Relaxed structures from a DFT study of the Cu adatom on Al-terminated θ-CuAl2(211)

They can include metastable forms and reference structures, such as a clean host or a free molecule. Learned potentials proposed many of the starting structures, and made any amorphous part.

A slab (Al64Cu29), relaxed in r2SCAN with the first 32 atoms held:
93
Lattice="11.0825 -7.5683 0 8.4187 7.5683 0 0 0 23" pbc="T T F"
Cu 5.617 -3.674 6.5
Cu 10.492 -3.674 6.5
Cu 15.367 -3.674 6.5
Cu 9.16 3.895 6.5
Al 1.842 0.424 6.713
Al 6.718 0.424 6.713
Al 11.593 0.424 6.713
Al 16.468 0.424 6.713
Al 4.36 -1.512 7.033
Al 9.235 -1.512 7.033
Al 14.111 -1.512 7.033
Al 7.904 6.056 7.033
Al 8.054 -4.106 7.138
Al 12.93 -4.106 7.138
Al 6.722 3.463 7.138
Al 11.598 3.463 7.138
Al 10.572 -6.042 7.459
Al 4.365 1.526 7.459
Al 9.24 1.526 7.459
Al 14.115 1.526 7.459
Cu 6.798 -1.944 7.671
Cu 11.673 -1.944 7.671
Cu 16.548 -1.944 7.671
Cu 10.341 5.624 7.671
Cu 3.104 -0.215 8.843
Cu 7.979 -0.215 8.843
Cu 12.854 -0.215 8.843
Cu 17.73 -0.215 8.843
Al 5.537 -3.685 9.055
Al 10.412 -3.685 9.055
Al 15.287 -3.685 9.055
Al 9.08 3.884 9.055
Al 12.951 -5.65 9.318
Al 16.48 1.934 9.336
Al 5.549 -0.623 9.44
Al 10.432 -0.623 9.442
Al 15.299 -0.612 9.411
Al 6.733 1.938 9.36
Al 11.636 1.936 9.361
Al 9.086 6.935 9.44
Al 8.061 -2.584 9.742
Al 12.952 -2.586 9.743
Al 11.611 4.992 9.739
Al 6.729 4.981 9.773
Cu 10.488 -6.029 9.916
Cu 4.319 1.524 9.992
Cu 9.206 1.522 9.986
Cu 14.074 1.509 10.003
Cu 11.709 -4.309 11.11
Cu 6.863 -4.338 11.153
Cu 10.401 3.232 11.192
Cu 5.471 3.247 11.267
Al 8.033 -0.268 11.357
Al 12.885 -0.271 11.372
Al 3.059 -0.17 11.422
Al 17.682 -0.24 11.363
Al 15.351 -2.121 11.527
Al 9.283 -4.683 11.635
Al 14.058 -4.742 11.639
Al 10.471 -2.154 11.6
Al 5.619 -2.144 11.6
Al 7.931 2.92 11.602
Al 12.842 2.893 11.675
Al 9.215 5.458 11.651
Al 11.676 -6.67 11.905
Al 5.729 0.84 12.037
Al 10.533 0.843 12.112
Al 15.317 0.91 12.227
Cu 11.654 5.026 12.223
Cu 8.033 -2.581 12.302
Cu 12.927 -2.603 12.321
Cu 6.776 5.034 12.344
Cu 9.272 -0.859 13.553
Cu 14.153 -0.888 13.562
Cu 4.298 -0.681 13.587
Cu 4.127 1.837 13.607
Cu 8.126 6.823 13.582
Al 11.852 -4.45 13.668
Al 9.266 -6.198 13.84
Al 6.99 -4.414 13.762
Al 8.345 1.397 13.829
Al 10.79 3.023 13.79
Al 6.139 3.059 13.837
Al 11.666 -1.125 13.892
Al 16.595 -1.079 13.872
Al 6.775 -1 13.856
Al 12.965 1.32 13.854
Al 14.691 -3.335 13.972
Al 2.008 0.78 14.058
Al 8.379 4.248 14.127
Al 9.504 -3.34 14.153
Al 4.696 -3.122 14.202
Al 10.518 5.745 14.293

A slab (Al64Cu29), relaxed in r2SCAN with the first 32 atoms held:
93
Lattice="11.0825 -7.5683 0 8.4187 7.5683 0 0 0 23" pbc="T T F"
Cu 5.617 -3.674 6.5
Cu 10.492 -3.674 6.5
Cu 15.367 -3.674 6.5
Cu 9.16 3.895 6.5
Al 1.842 0.424 6.713
Al 6.718 0.424 6.713
Al 11.593 0.424 6.713
Al 16.468 0.424 6.713
Al 4.36 -1.512 7.033
Al 9.235 -1.512 7.033
Al 14.111 -1.512 7.033
Al 7.904 6.056 7.033
Al 8.054 -4.106 7.138
Al 12.93 -4.106 7.138
Al 6.722 3.463 7.138
Al 11.598 3.463 7.138
Al 10.572 -6.042 7.459
Al 4.365 1.526 7.459
Al 9.24 1.526 7.459
Al 14.115 1.526 7.459
Cu 6.798 -1.944 7.671
Cu 11.673 -1.944 7.671
Cu 16.548 -1.944 7.671
Cu 10.341 5.624 7.671
Cu 3.104 -0.215 8.843
Cu 7.979 -0.215 8.843
Cu 12.854 -0.215 8.843
Cu 17.73 -0.215 8.843
Al 5.537 -3.685 9.055
Al 10.412 -3.685 9.055
Al 15.287 -3.685 9.055
Al 9.08 3.884 9.055
Al 16.465 1.907 9.311
Al 9.091 7.034 9.319
Al 12.974 -5.62 9.351
Al 5.552 -0.614 9.443
Al 10.417 -0.6 9.426
Al 11.586 1.942 9.356
Al 6.777 1.95 9.397
Al 15.308 -0.648 9.466
Al 8.06 -2.61 9.711
Al 12.943 -2.588 9.721
Al 6.733 4.984 9.785
Al 11.591 4.989 9.793
Cu 10.519 -6.026 9.938
Cu 4.338 1.526 9.992
Cu 14.047 1.493 9.99
Cu 9.177 1.521 10.05
Cu 6.798 -4.351 11.133
Cu 11.72 -4.336 11.171
Cu 5.569 3.248 11.169
Cu 10.332 3.261 11.228
Al 7.939 -0.301 11.358
Al 3.12 -0.213 11.369
Al 12.784 -0.222 11.361
Al 17.686 -0.231 11.361
Al 9.085 5.535 11.374
Al 10.479 -2.181 11.534
Al 9.232 -4.732 11.562
Al 5.543 -2.158 11.588
Al 15.398 -2.175 11.643
Al 12.765 2.909 11.62
Al 14.171 -4.668 11.664
Al 7.955 2.802 11.909
Al 11.776 -6.649 12.043
Cu 8.038 -2.642 12.208
Cu 12.947 -2.551 12.213
Al 10.409 0.826 12.198
Al 5.606 0.893 12.181
Al 15.295 0.885 12.151
Cu 11.467 5.008 12.419
Cu 6.793 4.965 12.458
Cu 9.289 -1.061 13.518
Cu 4.409 -0.826 13.54
Cu 7.875 6.901 13.512
Cu 14.07 -0.757 13.555
Cu 9.161 4.767 13.577
Al 7.052 -4.462 13.713
Al 12.092 -4.514 13.732
Al 5.476 3.195 13.73
Al 9.186 -6.208 13.814
Al 1.915 -0.723 13.837
Al 12.789 1.339 13.82
Al 6.767 -1.419 13.935
Al 11.672 -1.227 13.886
Al 16.476 -1.118 13.928
Al 8.014 0.931 13.906
Al 3.357 1.492 13.915
Al 10.616 2.921 13.886
Al 9.643 -3.491 14.008
Al 13.086 4.204 14.125
Al 14.31 -3.13 14.223
Al 7.845 3.304 14.793

A slab (Al64Cu29), relaxed in r2SCAN with the first 32 atoms held:
93
Lattice="11.0825 -7.5683 0 8.4187 7.5683 0 0 0 23" pbc="T T F"
Cu 5.617 -3.674 6.5
Cu 10.492 -3.674 6.5
Cu 15.367 -3.674 6.5
Cu 9.16 3.895 6.5
Al 1.842 0.424 6.713
Al 6.718 0.424 6.713
Al 11.593 0.424 6.713
Al 16.468 0.424 6.713
Al 4.36 -1.512 7.033
Al 9.235 -1.512 7.033
Al 14.111 -1.512 7.033
Al 7.904 6.056 7.033
Al 8.054 -4.106 7.138
Al 12.93 -4.106 7.138
Al 6.722 3.463 7.138
Al 11.598 3.463 7.138
Al 10.572 -6.042 7.459
Al 4.365 1.526 7.459
Al 9.24 1.526 7.459
Al 14.115 1.526 7.459
Cu 6.798 -1.944 7.671
Cu 11.673 -1.944 7.671
Cu 16.548 -1.944 7.671
Cu 10.341 5.624 7.671
Cu 3.104 -0.215 8.843
Cu 7.979 -0.215 8.843
Cu 12.854 -0.215 8.843
Cu 17.73 -0.215 8.843
Al 5.537 -3.685 9.055
Al 10.412 -3.685 9.055
Al 15.287 -3.685 9.055
Al 9.08 3.884 9.055
Al 12.96 -5.628 9.343
Al 16.483 1.912 9.306
Al 10.421 -0.571 9.363
Al 15.292 -0.609 9.407
Al 11.608 1.944 9.357
Al 6.75 1.95 9.375
Al 9.089 6.947 9.428
Al 5.559 -0.633 9.474
Al 8.066 -2.593 9.757
Al 12.931 -2.587 9.782
Al 6.728 5.005 9.793
Al 11.61 4.991 9.759
Cu 10.537 -6.032 9.947
Cu 4.342 1.527 9.988
Cu 9.183 1.513 10.024
Cu 14.038 1.512 9.979
Cu 6.83 -4.339 11.106
Cu 11.716 -4.326 11.23
Cu 10.374 3.248 11.169
Cu 5.508 3.276 11.237
Al 7.995 -0.308 11.382
Al 3.176 -0.246 11.361
Al 12.822 -0.242 11.378
Al 17.714 -0.161 11.369
Al 9.235 -4.677 11.543
Al 10.457 -2.06 11.456
Al 15.341 -2.081 11.548
Al 14.15 -4.674 11.605
Al 12.804 2.916 11.642
Al 9.129 5.456 11.598
Al 5.615 -2.162 11.664
Al 7.931 2.923 11.682
Al 11.842 -6.727 11.98
Al 5.689 0.846 12.117
Al 15.306 0.919 12.098
Al 10.418 0.875 12.228
Cu 8.059 -2.634 12.295
Cu 11.544 5.014 12.31
Cu 12.91 -2.599 12.421
Cu 6.69 5.072 12.405
Cu 10.501 -3.446 13.432
Cu 9.238 -0.984 13.623
Cu 4.435 -0.846 13.568
Cu 14.138 -0.766 13.553
Cu 7.933 6.928 13.562
Al 6.799 -4.478 13.665
Al 12.478 -4.763 13.817
Al 1.951 -0.859 13.836
Al 8.046 1.204 13.82
Al 6.018 3.01 13.837
Al 10.563 3.091 13.78
Al 9.51 -5.84 13.945
Al 11.655 -1.044 13.875
Al 16.563 -0.783 13.868
Al 12.842 1.414 13.873
Al 3.645 1.452 13.897
Al 14.797 -3.194 14.032
Al 6.776 -1.414 14.13
Al 12.938 4.278 14.211
Al 8.361 4.465 14.151
Al 8.667 -3.17 14.95

A slab (Al64Cu29), relaxed in r2SCAN with the first 32 atoms held:
93
Lattice="11.0825 -7.5683 0 8.4187 7.5683 0 0 0 23" pbc="T T F"
Cu 5.617 -3.674 6.5
Cu 10.492 -3.674 6.5
Cu 15.367 -3.674 6.5
Cu 9.16 3.895 6.5
Al 1.842 0.424 6.713
Al 6.718 0.424 6.713
Al 11.593 0.424 6.713
Al 16.468 0.424 6.713
Al 4.36 -1.512 7.033
Al 9.235 -1.512 7.033
Al 14.111 -1.512 7.033
Al 7.904 6.056 7.033
Al 8.054 -4.106 7.138
Al 12.93 -4.106 7.138
Al 6.722 3.463 7.138
Al 11.598 3.463 7.138
Al 10.572 -6.042 7.459
Al 4.365 1.526 7.459
Al 9.24 1.526 7.459
Al 14.115 1.526 7.459
Cu 6.798 -1.944 7.671
Cu 11.673 -1.944 7.671
Cu 16.548 -1.944 7.671
Cu 10.341 5.624 7.671
Cu 3.104 -0.215 8.843
Cu 7.979 -0.215 8.843
Cu 12.854 -0.215 8.843
Cu 17.73 -0.215 8.843
Al 5.537 -3.685 9.055
Al 10.412 -3.685 9.055
Al 15.287 -3.685 9.055
Al 9.08 3.884 9.055
Al 12.951 -5.65 9.317
Al 16.48 1.933 9.336
Al 5.549 -0.624 9.441
Al 10.432 -0.624 9.442
Al 15.299 -0.611 9.411
Al 6.733 1.938 9.359
Al 11.636 1.936 9.361
Al 9.086 6.936 9.44
Al 8.061 -2.584 9.742
Al 12.951 -2.586 9.743
Al 11.611 4.991 9.739
Al 6.729 4.981 9.772
Cu 10.488 -6.029 9.916
Cu 4.319 1.524 9.992
Cu 9.207 1.521 9.985
Cu 14.074 1.509 10.003
Cu 11.708 -4.309 11.11
Cu 6.863 -4.338 11.152
Cu 10.401 3.232 11.192
Cu 5.471 3.247 11.266
Al 8.034 -0.268 11.358
Al 12.884 -0.271 11.372
Al 3.059 -0.169 11.423
Al 17.683 -0.241 11.363
Al 15.351 -2.12 11.527
Al 9.283 -4.683 11.635
Al 14.058 -4.741 11.638
Al 10.471 -2.155 11.601
Al 5.619 -2.144 11.6
Al 7.931 2.921 11.6
Al 12.842 2.894 11.676
Al 9.215 5.459 11.65
Al 11.674 -6.669 11.906
Al 5.731 0.839 12.036
Al 10.533 0.843 12.113
Al 15.317 0.91 12.227
Cu 11.653 5.027 12.223
Cu 8.033 -2.581 12.301
Cu 12.926 -2.603 12.321
Cu 6.775 5.033 12.344
Cu 9.272 -0.859 13.553
Cu 14.153 -0.888 13.562
Cu 4.299 -0.681 13.585
Cu 4.128 1.836 13.603
Cu 8.126 6.823 13.582
Al 11.85 -4.449 13.668
Al 9.265 -6.198 13.84
Al 6.989 -4.413 13.762
Al 8.344 1.396 13.827
Al 10.791 3.024 13.791
Al 6.14 3.058 13.835
Al 11.666 -1.125 13.892
Al 16.595 -1.078 13.87
Al 6.775 -1.002 13.857
Al 12.965 1.319 13.854
Al 14.69 -3.336 13.972
Al 2.009 0.783 14.058
Al 8.38 4.248 14.126
Al 9.502 -3.34 14.153
Al 4.695 -3.121 14.203
Al 10.517 5.747 14.291

A slab (Al64Cu29), relaxed in r2SCAN with the first 32 atoms held:
93
Lattice="11.0825 -7.5683 0 8.4187 7.5683 0 0 0 23" pbc="T T F"
Cu 5.617 -3.674 6.5
Cu 10.492 -3.674 6.5
Cu 15.367 -3.674 6.5
Cu 9.16 3.895 6.5
Al 1.842 0.424 6.713
Al 6.718 0.424 6.713
Al 11.593 0.424 6.713
Al 16.468 0.424 6.713
Al 4.36 -1.512 7.033
Al 9.235 -1.512 7.033
Al 14.111 -1.512 7.033
Al 7.904 6.056 7.033
Al 8.054 -4.106 7.138
Al 12.93 -4.106 7.138
Al 6.722 3.463 7.138
Al 11.598 3.463 7.138
Al 10.572 -6.042 7.459
Al 4.365 1.526 7.459
Al 9.24 1.526 7.459
Al 14.115 1.526 7.459
Cu 6.798 -1.944 7.671
Cu 11.673 -1.944 7.671
Cu 16.548 -1.944 7.671
Cu 10.341 5.624 7.671
Cu 3.104 -0.215 8.843
Cu 7.979 -0.215 8.843
Cu 12.854 -0.215 8.843
Cu 17.73 -0.215 8.843
Al 5.537 -3.685 9.055
Al 10.412 -3.685 9.055
Al 15.287 -3.685 9.055
Al 9.08 3.884 9.055
Al 12.958 -5.634 9.346
Al 6.739 1.934 9.34
Al 11.617 1.933 9.334
Al 5.55 -0.614 9.425
Al 10.428 -0.614 9.433
Al 15.297 -0.622 9.432
Al 16.494 1.93 9.362
Al 9.092 6.946 9.445
Al 8.064 -2.589 9.736
Al 12.941 -2.582 9.75
Al 6.724 4.993 9.765
Al 11.612 4.987 9.751
Cu 10.517 -6.044 9.975
Cu 4.327 1.514 9.989
Cu 9.199 1.519 9.977
Cu 14.077 1.516 9.972
Cu 6.844 -4.337 11.188
Cu 11.715 -4.325 11.156
Cu 5.494 3.246 11.17
Cu 10.375 3.25 11.164
Al 3.108 -0.244 11.365
Al 7.93 -0.213 11.352
Al 12.806 -0.219 11.356
Al 17.68 -0.219 11.38
Al 5.594 -2.144 11.555
Al 10.457 -2.144 11.568
Al 15.316 -2.144 11.572
Al 7.918 2.899 11.599
Al 12.796 2.886 11.595
Al 9.124 5.422 11.596
Al 9.273 -4.703 11.686
Al 14.131 -4.702 11.654
Al 11.798 -6.703 12.044
Al 5.552 0.906 12.191
Al 10.442 0.91 12.154
Al 15.305 0.903 12.154
Cu 8.044 -2.554 12.258
Cu 12.899 -2.569 12.308
Cu 6.678 5.004 12.327
Cu 11.584 5.001 12.295
Cu 4.386 -0.857 13.53
Cu 9.206 -0.769 13.527
Cu 14.067 -0.785 13.545
Cu 7.877 6.689 13.584
Al 7.198 -4.489 13.779
Al 11.917 -4.389 13.764
Al 7.926 1.356 13.803
Al 12.825 1.368 13.814
Al 5.74 3.088 13.766
Al 10.678 3.114 13.751
Al 1.91 -1.21 13.939
Al 6.773 -1.149 13.882
Al 11.603 -1.108 13.887
Al 16.472 -1.014 13.858
Al 3.14 1.331 13.859
Al 9.466 -6.146 13.967
Al 14.492 -3.259 14.094
Al 9.565 -3.194 14.134
Al 8.254 4.159 14.082
Al 13.208 4.217 14.058
Cu 11.876 -6.67 14.515

A slab (Al64Cu29), relaxed in r2SCAN with the first 32 atoms held:
93
Lattice="11.0825 -7.5683 0 8.4187 7.5683 0 0 0 23" pbc="T T F"
Cu 5.617 -3.674 6.5
Cu 10.492 -3.674 6.5
Cu 15.367 -3.674 6.5
Cu 9.16 3.895 6.5
Al 1.842 0.424 6.713
Al 6.718 0.424 6.713
Al 11.593 0.424 6.713
Al 16.468 0.424 6.713
Al 4.36 -1.512 7.033
Al 9.235 -1.512 7.033
Al 14.111 -1.512 7.033
Al 7.904 6.056 7.033
Al 8.054 -4.106 7.138
Al 12.93 -4.106 7.138
Al 6.722 3.463 7.138
Al 11.598 3.463 7.138
Al 10.572 -6.042 7.459
Al 4.365 1.526 7.459
Al 9.24 1.526 7.459
Al 14.115 1.526 7.459
Cu 6.798 -1.944 7.671
Cu 11.673 -1.944 7.671
Cu 16.548 -1.944 7.671
Cu 10.341 5.624 7.671
Cu 3.104 -0.215 8.843
Cu 7.979 -0.215 8.843
Cu 12.854 -0.215 8.843
Cu 17.73 -0.215 8.843
Al 5.537 -3.685 9.055
Al 10.412 -3.685 9.055
Al 15.287 -3.685 9.055
Al 9.08 3.884 9.055
Al 10.423 -0.536 9.32
Al 6.715 1.906 9.31
Al 12.918 -5.627 9.355
Al 15.303 -0.614 9.443
Al 11.642 1.948 9.352
Al 16.528 1.95 9.398
Al 9.085 6.969 9.425
Al 5.557 -0.648 9.465
Al 6.728 4.958 9.711
Al 11.611 4.98 9.722
Al 8.065 -2.584 9.784
Al 12.923 -2.579 9.793
Cu 9.188 1.542 9.938
Cu 4.296 1.493 9.99
Cu 14.088 1.526 9.992
Cu 10.508 -6.048 10.051
Cu 5.465 3.217 11.132
Cu 6.902 -4.321 11.169
Cu 11.665 -4.309 11.226
Cu 10.387 3.232 11.174
Al 10.418 -2.037 11.376
Al 17.689 -0.302 11.359
Al 3.034 -0.223 11.361
Al 7.935 -0.229 11.361
Al 12.872 -0.214 11.369
Al 9.148 5.387 11.532
Al 14.097 -4.661 11.62
Al 5.648 -2.175 11.643
Al 15.292 -2.16 11.588
Al 7.898 2.835 11.56
Al 12.84 2.9 11.664
Al 9.288 -4.768 11.914
Al 10.445 0.917 12.04
Al 11.741 -6.744 12.198
Al 5.543 0.885 12.151
Al 15.358 0.892 12.181
Cu 6.706 4.925 12.207
Cu 11.617 5.016 12.214
Cu 12.798 -2.562 12.419
Cu 8.125 -2.601 12.454
Cu 14.159 -0.827 13.539
Cu 9.206 -0.665 13.511
Cu 7.957 6.503 13.518
Cu 10.489 -2.8 13.582
Cu 4.32 -0.757 13.556
Al 6.817 -4.373 13.731
Al 10.768 3.05 13.735
Al 5.719 3.108 13.711
Al 11.665 -0.722 13.837
Al 3.035 1.338 13.821
Al 7.847 1.358 13.814
Al 11.942 -4.648 13.887
Al 16.517 -1.419 13.933
Al 1.922 -1.226 13.884
Al 6.726 -1.123 13.93
Al 17.771 0.928 13.913
Al 13.114 1.491 13.915
Al 8.318 4.072 14.003
Al 14.416 -3.367 14.124
Al 12.985 4.438 14.222
Al 9.184 -4.269 14.804

A slab (Al64Cu29), relaxed in r2SCAN with the first 32 atoms held:
93
Lattice="11.0825 -7.5683 0 8.4187 7.5683 0 0 0 23" pbc="T T F"
Cu 5.617 -3.674 6.5
Cu 10.492 -3.674 6.5
Cu 15.367 -3.674 6.5
Cu 9.16 3.895 6.5
Al 1.842 0.424 6.713
Al 6.718 0.424 6.713
Al 11.593 0.424 6.713
Al 16.468 0.424 6.713
Al 4.36 -1.512 7.033
Al 9.235 -1.512 7.033
Al 14.111 -1.512 7.033
Al 7.904 6.056 7.033
Al 8.054 -4.106 7.138
Al 12.93 -4.106 7.138
Al 6.722 3.463 7.138
Al 11.598 3.463 7.138
Al 10.572 -6.042 7.459
Al 4.365 1.526 7.459
Al 9.24 1.526 7.459
Al 14.115 1.526 7.459
Cu 6.798 -1.944 7.671
Cu 11.673 -1.944 7.671
Cu 16.548 -1.944 7.671
Cu 10.341 5.624 7.671
Cu 3.104 -0.215 8.843
Cu 7.979 -0.215 8.843
Cu 12.854 -0.215 8.843
Cu 17.73 -0.215 8.843
Al 5.537 -3.685 9.055
Al 10.412 -3.685 9.055
Al 15.287 -3.685 9.055
Al 9.08 3.884 9.055
Al 15.299 -0.536 9.32
Al 11.59 1.906 9.31
Al 12.985 -5.618 9.399
Al 5.541 -0.6 9.425
Al 6.71 1.941 9.355
Al 16.517 1.948 9.351
Al 9.096 6.955 9.443
Al 10.432 -0.648 9.465
Al 8.068 -2.588 9.721
Al 11.603 4.958 9.711
Al 12.94 -2.584 9.784
Al 6.715 4.989 9.793
Cu 14.064 1.542 9.938
Cu 10.545 -6.042 9.992
Cu 9.171 1.493 9.989
Cu 4.3 1.52 10.053
Cu 10.341 3.216 11.131
Cu 6.844 -4.337 11.173
Cu 11.777 -4.321 11.17
Cu 5.457 3.26 11.227
Al 15.293 -2.036 11.376
Al 3.063 -0.301 11.36
Al 7.909 -0.222 11.361
Al 12.81 -0.229 11.361
Al 17.747 -0.214 11.369
Al 5.603 -2.182 11.533
Al 10.523 -2.174 11.641
Al 12.774 2.835 11.561
Al 7.89 2.908 11.62
Al 9.085 5.409 11.588
Al 9.296 -4.669 11.664
Al 14.163 -4.769 11.918
Al 15.32 0.918 12.041
Al 11.815 -6.677 12.182
Cu 8.073 -2.552 12.214
Al 5.533 0.824 12.2
Al 10.418 0.885 12.151
Cu 11.581 4.925 12.207
Cu 6.59 5.006 12.419
Cu 13 -2.6 12.452
Cu 4.413 -1.066 13.518
Cu 14.081 -0.665 13.511
Cu 7.951 6.741 13.539
Cu 15.361 -2.801 13.581
Cu 9.195 -0.758 13.555
Al 7.222 -4.515 13.734
Al 11.695 -4.375 13.734
Al 10.592 3.108 13.711
Al 16.54 -0.723 13.837
Al 7.909 1.338 13.82
Al 12.722 1.359 13.814
Al 9.57 -6.077 13.915
Al 6.796 -1.227 13.884
Al 11.601 -1.123 13.929
Al 3.144 0.927 13.917
Al 5.734 2.921 13.888
Al 10.309 6.147 13.935
Al 13.19 4.072 14.005
Al 8.207 4.201 14.125
Al 9.443 -3.131 14.219
Al 14.063 -4.273 14.809

A slab (Al64Cu29), relaxed in r2SCAN with the first 32 atoms held:
93
Lattice="11.0825 -7.5683 0 8.4187 7.5683 0 0 0 23" pbc="T T F"
Cu 5.617 -3.674 6.5
Cu 10.492 -3.674 6.5
Cu 15.367 -3.674 6.5
Cu 9.16 3.895 6.5
Al 1.842 0.424 6.713
Al 6.718 0.424 6.713
Al 11.593 0.424 6.713
Al 16.468 0.424 6.713
Al 4.36 -1.512 7.033
Al 9.235 -1.512 7.033
Al 14.111 -1.512 7.033
Al 7.904 6.056 7.033
Al 8.054 -4.106 7.138
Al 12.93 -4.106 7.138
Al 6.722 3.463 7.138
Al 11.598 3.463 7.138
Al 10.572 -6.042 7.459
Al 4.365 1.526 7.459
Al 9.24 1.526 7.459
Al 14.115 1.526 7.459
Cu 6.798 -1.944 7.671
Cu 11.673 -1.944 7.671
Cu 16.548 -1.944 7.671
Cu 10.341 5.624 7.671
Cu 3.104 -0.215 8.843
Cu 7.979 -0.215 8.843
Cu 12.854 -0.215 8.843
Cu 17.73 -0.215 8.843
Al 5.537 -3.685 9.055
Al 10.412 -3.685 9.055
Al 15.287 -3.685 9.055
Al 9.08 3.884 9.055
Al 12.951 -5.651 9.317
Al 16.48 1.934 9.336
Al 5.549 -0.624 9.441
Al 10.432 -0.624 9.442
Al 15.299 -0.611 9.411
Al 6.733 1.938 9.36
Al 11.636 1.935 9.36
Al 9.086 6.935 9.441
Al 8.061 -2.584 9.742
Al 12.951 -2.586 9.743
Al 11.611 4.992 9.739
Al 6.729 4.981 9.772
Cu 10.488 -6.029 9.916
Cu 4.319 1.524 9.993
Cu 9.207 1.522 9.985
Cu 14.074 1.509 10.003
Cu 11.708 -4.309 11.11
Cu 6.863 -4.338 11.152
Cu 10.401 3.232 11.191
Cu 5.471 3.246 11.267
Al 8.034 -0.268 11.358
Al 12.885 -0.271 11.372
Al 3.058 -0.169 11.424
Al 17.683 -0.241 11.363
Al 15.351 -2.12 11.527
Al 9.283 -4.684 11.635
Al 14.057 -4.739 11.636
Al 10.471 -2.154 11.6
Al 5.618 -2.144 11.601
Al 7.931 2.92 11.602
Al 12.842 2.893 11.676
Al 9.215 5.459 11.651
Al 11.675 -6.67 11.906
Al 5.731 0.838 12.036
Al 10.534 0.844 12.113
Al 15.316 0.91 12.227
Cu 11.653 5.026 12.223
Cu 8.033 -2.581 12.302
Cu 12.926 -2.603 12.322
Cu 6.775 5.033 12.344
Cu 9.272 -0.859 13.553
Cu 14.153 -0.888 13.562
Cu 4.298 -0.681 13.586
Cu 4.127 1.836 13.599
Cu 8.125 6.823 13.581
Al 11.851 -4.449 13.668
Al 9.264 -6.199 13.84
Al 6.989 -4.414 13.762
Al 8.344 1.396 13.829
Al 10.789 3.024 13.79
Al 6.139 3.057 13.837
Al 11.666 -1.124 13.893
Al 16.595 -1.08 13.871
Al 6.775 -1.002 13.857
Al 12.965 1.32 13.854
Al 14.691 -3.336 13.971
Al 2.009 0.782 14.059
Al 8.378 4.249 14.128
Al 9.502 -3.341 14.153
Al 4.694 -3.122 14.203
Al 10.517 5.747 14.291

A slab (Al64Cu29), relaxed in r2SCAN with the first 32 atoms held:
93
Lattice="11.0825 -7.5683 0 8.4187 7.5683 0 0 0 23" pbc="T T F"
Cu 5.617 -3.674 6.5
Cu 10.492 -3.674 6.5
Cu 15.367 -3.674 6.5
Cu 9.16 3.895 6.5
Al 1.842 0.424 6.713
Al 6.718 0.424 6.713
Al 11.593 0.424 6.713
Al 16.468 0.424 6.713
Al 4.36 -1.512 7.033
Al 9.235 -1.512 7.033
Al 14.111 -1.512 7.033
Al 7.904 6.056 7.033
Al 8.054 -4.106 7.138
Al 12.93 -4.106 7.138
Al 6.722 3.463 7.138
Al 11.598 3.463 7.138
Al 10.572 -6.042 7.459
Al 4.365 1.526 7.459
Al 9.24 1.526 7.459
Al 14.115 1.526 7.459
Cu 6.798 -1.944 7.671
Cu 11.673 -1.944 7.671
Cu 16.548 -1.944 7.671
Cu 10.341 5.624 7.671
Cu 3.104 -0.215 8.843
Cu 7.979 -0.215 8.843
Cu 12.854 -0.215 8.843
Cu 17.73 -0.215 8.843
Al 5.537 -3.685 9.055
Al 10.412 -3.685 9.055
Al 15.287 -3.685 9.055
Al 9.08 3.884 9.055
Al 6.732 1.912 9.306
Al 11.628 1.94 9.343
Al 12.94 -5.625 9.357
Al 5.541 -0.609 9.407
Al 10.421 -0.621 9.428
Al 16.501 1.95 9.375
Al 9.089 6.998 9.362
Al 15.31 -0.633 9.474
Al 8.059 -2.563 9.793
Al 12.942 -2.578 9.759
Al 6.735 4.976 9.757
Al 11.6 4.981 9.782
Cu 9.205 1.536 9.947
Cu 10.515 -6.056 10.024
Cu 4.288 1.512 9.979
Cu 14.092 1.527 9.988
Cu 5.498 3.23 11.106
Cu 6.84 -4.293 11.237
Cu 11.706 -4.32 11.169
Cu 10.384 3.242 11.229
Al 17.745 -0.307 11.382
Al 3.072 -0.243 11.378
Al 7.964 -0.161 11.369
Al 12.927 -0.247 11.361
Al 5.59 -2.081 11.548
Al 7.903 2.892 11.543
Al 9.125 5.509 11.455
Al 14.136 -4.652 11.642
Al 10.46 -2.112 11.598
Al 12.818 2.894 11.605
Al 9.263 -4.645 11.681
Al 15.365 -2.162 11.664
Al 10.51 0.841 11.981
Al 15.44 0.846 12.117
Al 5.556 0.919 12.098
Al 11.751 -6.693 12.227
Cu 12.876 -2.554 12.31
Cu 6.727 4.935 12.295
Cu 8.022 -2.496 12.405
Cu 11.578 4.97 12.422
Cu 9.17 4.123 13.432
Cu 4.388 -0.766 13.552
Cu 14.186 -0.846 13.568
Cu 9.265 -0.641 13.562
Cu 7.906 6.585 13.623
Al 5.469 3.091 13.666
Al 9.381 -6.361 13.821
Al 7.349 -4.559 13.836
Al 11.896 -4.478 13.781
Al 11.702 -0.861 13.836
Al 11.145 2.805 13.818
Al 1.904 -1.043 13.874
Al 6.812 -0.782 13.868
Al 3.093 1.414 13.873
Al 13.395 1.451 13.896
Al 8.18 1.729 13.945
Al 5.045 -3.195 14.032
Al 16.527 -1.413 14.13
Al 14.271 -3.292 14.21
Al 9.694 -3.105 14.151
Al 7.336 4.399 14.951
